Relaxed surfaces of Nb4AlC2 (P63/mmc)

Miller indices refer to the conventional cell with roughly a = 3.1 Å, c = 23.9 Å. A slab's termination, or an adsorbate's site, needn't be the most stable one. Unless it was free, the lattice is the bulk crystal's, which may come from another functional.

A (0001) slab (2 Al, 4 C and 8 Nb atoms), relaxed in r2SCAN:
14
Lattice="3.1189 0 0 -1.5594 2.701 0 0 0 36.2083" pbc="T T F"
Nb 1.559 0.9 7.445
C 0 1.801 8.607
Nb 0 0 9.863
Al 1.559 0.9 12.116
Nb 0 0 14.353
C 0 1.801 15.586
Nb 1.559 0.9 16.826
Nb 0 1.801 19.382
C 1.559 0.9 20.623
Nb 0 0 21.855
Al 0 1.801 24.092
Nb 0 0 26.345
C 1.559 0.9 27.601
Nb 0 1.801 28.764

A (0001) slab with H added as an adsorbate (6 Al, 12 C, 1 H and 24 Nb atoms), relaxed in r2SCAN with the first 33 atoms held:
43
Lattice="0 5.4021 0 -4.6783 2.701 0 0 0 36.2083" pbc="T T F"
Nb -1.559 0.9 6.195
Nb -3.119 3.601 6.195
Nb 0 3.601 6.195
C -3.119 1.801 7.357
C 0 1.801 7.357
C -1.559 4.502 7.357
Nb 0 0 8.613
Nb -1.559 2.701 8.613
Nb -3.119 5.402 8.613
Al -1.559 0.9 10.866
Al -3.119 3.601 10.866
Al 0 3.601 10.866
Nb 0 0 13.103
Nb -1.559 2.701 13.103
Nb -3.119 5.402 13.103
C -3.119 1.801 14.336
C 0 1.801 14.336
C -1.559 4.502 14.336
Nb -1.559 0.9 15.576
Nb -3.119 3.601 15.576
Nb 0 3.601 15.576
Nb -3.119 1.801 18.132
Nb 0 1.801 18.132
Nb -1.559 4.502 18.132
C -1.559 0.9 19.373
C -3.119 3.601 19.373
C 0 3.601 19.373
Nb 0 0 20.605
Nb -1.559 2.701 20.605
Nb -3.119 5.402 20.605
Al -3.119 1.801 22.842
Al 0 1.801 22.842
Al -1.559 4.502 22.842
Nb -0.001 0 25.064
Nb -1.56 2.701 25.093
Nb -3.12 5.403 25.093
C -1.541 0.89 26.323
C -3.139 3.591 26.323
C -0.001 3.624 26.323
Nb -3.12 1.801 27.509
Nb -0.001 1.803 27.507
Nb -1.562 4.502 27.507
H -0.004 0.002 28.519

A (0001) slab with H added as an adsorbate (6 Al, 12 C, 1 H and 24 Nb atoms), relaxed in r2SCAN with the first 33 atoms held:
43
Lattice="0 5.4021 0 -4.6783 2.701 0 0 0 36.2083" pbc="T T F"
Nb -1.559 0.9 6.195
Nb -3.119 3.601 6.195
Nb 0 3.601 6.195
C -3.119 1.801 7.357
C 0 1.801 7.357
C -1.559 4.502 7.357
Nb 0 0 8.613
Nb -1.559 2.701 8.613
Nb -3.119 5.402 8.613
Al -1.559 0.9 10.866
Al -3.119 3.601 10.866
Al 0 3.601 10.866
Nb 0 0 13.103
Nb -1.559 2.701 13.103
Nb -3.119 5.402 13.103
C -3.119 1.801 14.336
C 0 1.801 14.336
C -1.559 4.502 14.336
Nb -1.559 0.9 15.576
Nb -3.119 3.601 15.576
Nb 0 3.601 15.576
Nb -3.119 1.801 18.132
Nb 0 1.801 18.132
Nb -1.559 4.502 18.132
C -1.559 0.9 19.373
C -3.119 3.601 19.373
C 0 3.601 19.373
Nb 0 0 20.605
Nb -1.559 2.701 20.605
Nb -3.119 5.402 20.605
Al -3.119 1.801 22.842
Al 0 1.801 22.842
Al -1.559 4.502 22.842
Nb -4.668 2.695 25.078
Nb -1.557 2.708 25.079
Nb -3.124 5.396 25.079
C -1.556 0.899 26.256
C -3.116 3.6 26.353
C -4.676 6.301 26.353
Nb -3.075 1.775 27.511
Nb -0.038 1.775 27.512
Nb -1.557 4.547 27.512
H -1.557 0.899 28.661

A (0001) slab with Cl added as an adsorbate (6 Al, 12 C, 1 Cl and 24 Nb atoms), relaxed in r2SCAN with the first 33 atoms held:
43
Lattice="0 5.4021 0 -4.6783 2.701 0 0 0 36.2083" pbc="T T F"
Nb -1.559 0.9 6.195
Nb -3.119 3.601 6.195
Nb 0 3.601 6.195
C -3.119 1.801 7.357
C 0 1.801 7.357
C -1.559 4.502 7.357
Nb 0 0 8.613
Nb -1.559 2.701 8.613
Nb -3.119 5.402 8.613
Al -1.559 0.9 10.866
Al -3.119 3.601 10.866
Al 0 3.601 10.866
Nb 0 0 13.103
Nb -1.559 2.701 13.103
Nb -3.119 5.402 13.103
C -3.119 1.801 14.336
C 0 1.801 14.336
C -1.559 4.502 14.336
Nb -1.559 0.9 15.576
Nb -3.119 3.601 15.576
Nb 0 3.601 15.576
Nb -3.119 1.801 18.132
Nb 0 1.801 18.132
Nb -1.559 4.502 18.132
C -1.559 0.9 19.373
C -3.119 3.601 19.373
C 0 3.601 19.373
Nb 0 0 20.605
Nb -1.559 2.701 20.605
Nb -3.119 5.402 20.605
Al -3.119 1.801 22.842
Al 0 1.801 22.842
Al -1.559 4.502 22.842
Nb -4.674 2.699 25.075
Nb -1.559 2.705 25.075
Nb -3.122 5.4 25.075
C -1.559 0.9 26.3
C -3.118 3.601 26.345
C -4.678 6.302 26.345
Nb -3.095 1.787 27.511
Nb -0.023 1.787 27.511
Nb -1.559 4.528 27.511
Cl -1.562 0.902 29.413

A (0001) slab (6 Al, 12 C and 24 Nb atoms), relaxed in HSE06+D4 with the first 33 atoms held:
42
Lattice="0 5.4021 0 -4.6783 2.701 0 0 0 36.2083" pbc="T T F"
Nb -1.559 0.9 6.195
Nb -3.119 3.601 6.195
Nb 0 3.601 6.195
C -3.119 1.801 7.357
C 0 1.801 7.357
C -1.559 4.502 7.357
Nb 0 0 8.613
Nb -1.559 2.701 8.613
Nb -3.119 5.402 8.613
Al -1.559 0.9 10.866
Al -3.119 3.601 10.866
Al 0 3.601 10.866
Nb 0 0 13.103
Nb -1.559 2.701 13.103
Nb -3.119 5.402 13.103
C -3.119 1.801 14.336
C 0 1.801 14.336
C -1.559 4.502 14.336
Nb -1.559 0.9 15.576
Nb -3.119 3.601 15.576
Nb 0 3.601 15.576
Nb -3.119 1.801 18.132
Nb 0 1.801 18.132
Nb -1.559 4.502 18.132
C -1.559 0.9 19.373
C -3.119 3.601 19.373
C 0 3.601 19.373
Nb 0 0 20.605
Nb -1.559 2.701 20.605
Nb -3.119 5.402 20.605
Al -3.119 1.801 22.842
Al 0 1.801 22.842
Al -1.559 4.502 22.842
Nb 0 0 25.055
Nb -1.559 2.701 25.055
Nb -3.119 5.402 25.055
C -1.559 0.9 26.28
C -3.119 3.601 26.28
C 0 3.601 26.28
Nb -3.119 1.801 27.411
Nb 0 1.801 27.411
Nb -1.559 4.502 27.411

A (0001) slab with H added as an adsorbate (6 Al, 12 C, 1 H and 24 Nb atoms), relaxed in HSE06+D4 with the first 33 atoms held:
43
Lattice="0 5.4021 0 -4.6783 2.701 0 0 0 36.2083" pbc="T T F"
Nb -1.559 0.9 6.195
Nb -3.119 3.601 6.195
Nb 0 3.601 6.195
C -3.119 1.801 7.357
C 0 1.801 7.357
C -1.559 4.502 7.357
Nb 0 0 8.613
Nb -1.559 2.701 8.613
Nb -3.119 5.402 8.613
Al -1.559 0.9 10.866
Al -3.119 3.601 10.866
Al 0 3.601 10.866
Nb 0 0 13.103
Nb -1.559 2.701 13.103
Nb -3.119 5.402 13.103
C -3.119 1.801 14.336
C 0 1.801 14.336
C -1.559 4.502 14.336
Nb -1.559 0.9 15.576
Nb -3.119 3.601 15.576
Nb 0 3.601 15.576
Nb -3.119 1.801 18.132
Nb 0 1.801 18.132
Nb -1.559 4.502 18.132
C -1.559 0.9 19.373
C -3.119 3.601 19.373
C 0 3.601 19.373
Nb 0 0 20.605
Nb -1.559 2.701 20.605
Nb -3.119 5.402 20.605
Al -3.119 1.801 22.842
Al 0 1.801 22.842
Al -1.559 4.502 22.842
Nb -4.677 2.7 25.035
Nb -1.558 2.701 25.069
Nb -3.118 5.401 25.069
C -1.539 0.888 26.266
C -3.138 3.589 26.266
C -4.677 6.325 26.266
Nb -3.114 1.798 27.424
Nb -4.677 4.505 27.425
Nb -1.562 4.499 27.425
H -4.676 2.7 28.424

A (0001) slab with Cl added as an adsorbate (6 Al, 12 C, 1 Cl and 24 Nb atoms), relaxed in HSE06+D4 with the first 33 atoms held:
43
Lattice="0 5.4021 0 -4.6783 2.701 0 0 0 36.2083" pbc="T T F"
Nb -1.559 0.9 6.195
Nb -3.119 3.601 6.195
Nb 0 3.601 6.195
C -3.119 1.801 7.357
C 0 1.801 7.357
C -1.559 4.502 7.357
Nb 0 0 8.613
Nb -1.559 2.701 8.613
Nb -3.119 5.402 8.613
Al -1.559 0.9 10.866
Al -3.119 3.601 10.866
Al 0 3.601 10.866
Nb 0 0 13.103
Nb -1.559 2.701 13.103
Nb -3.119 5.402 13.103
C -3.119 1.801 14.336
C 0 1.801 14.336
C -1.559 4.502 14.336
Nb -1.559 0.9 15.576
Nb -3.119 3.601 15.576
Nb 0 3.601 15.576
Nb -3.119 1.801 18.132
Nb 0 1.801 18.132
Nb -1.559 4.502 18.132
C -1.559 0.9 19.373
C -3.119 3.601 19.373
C 0 3.601 19.373
Nb 0 0 20.605
Nb -1.559 2.701 20.605
Nb -3.119 5.402 20.605
Al -3.119 1.801 22.842
Al 0 1.801 22.842
Al -1.559 4.502 22.842
Nb 0 0 25.038
Nb -1.559 2.701 25.078
Nb -3.119 5.402 25.078
C -1.538 0.888 26.263
C -3.14 3.589 26.263
C 0 3.626 26.263
Nb -3.104 1.792 27.417
Nb 0 1.818 27.417
Nb -1.574 4.493 27.417
Cl 0 0 29.246
